Relaxed structures: P-3m1 HfS2(0001) on P-3m1 SnS2(0001)

1 cell of HfS2(0001) on 1 of SnS2(0001), with [1-210] along [11-20]; the film is strained by +0.9% and +0.9% in the plane and −0.4% along its normal. The learned potential PET-MAD placed the film on the substrate, for up to three pairs of terminations. DFT then relaxed up to 6 Å on each side of the interface, with the rest of the substrate held and the rest of the film rigid, and the same atoms of each slab alone.

The interface (4 Hf, 16 S and 4 Sn atoms), relaxed in r2SCAN+rVV10:
24
Lattice="3.6639 0 0 -1.832 3.1731 0 0 0 57.6" pbc="T T F"
S 1.834 1.06 6.717
Sn 0.002 0.003 8.181
S 0 2.118 9.644
S 1.832 1.058 12.642
Sn 0 0 14.105
S 0 2.115 15.569
S 1.832 1.058 18.57
Sn 0 0 20.033
S 0 2.115 21.497
S 0.01 0.014 24.522
Sn 0.01 2.13 25.982
S 1.842 1.073 27.443
S 0.077 2.163 30.516
Hf 1.91 1.105 31.939
S 0.078 0.048 33.361
S 0.094 2.179 36.357
Hf 1.926 1.121 37.777
S 0.094 0.063 39.197
S 0.094 2.179 42.217
Hf 1.926 1.121 43.637
S 0.094 0.063 45.058
S 0.098 2.172 48.068
Hf 1.935 1.109 49.487
S 0.1 0.058 50.907

The strained slab of P-3m1 HfS2(0001) alone (4 Hf and 8 S atoms), relaxed in r2SCAN+rVV10:
12
Lattice="3.6639 0 0 -1.832 3.1731 0 0 0 33.6" pbc="T T F"
S 0.098 2.175 6.598
Hf 1.929 1.117 8.019
S 0.098 0.063 9.439
S 0.102 2.185 12.452
Hf 1.934 1.128 13.872
S 0.102 0.07 15.292
S 0.102 2.185 18.312
Hf 1.934 1.128 19.733
S 0.102 0.07 21.153
S 0.106 2.179 24.163
Hf 1.943 1.116 25.582
S 0.108 0.065 27.002
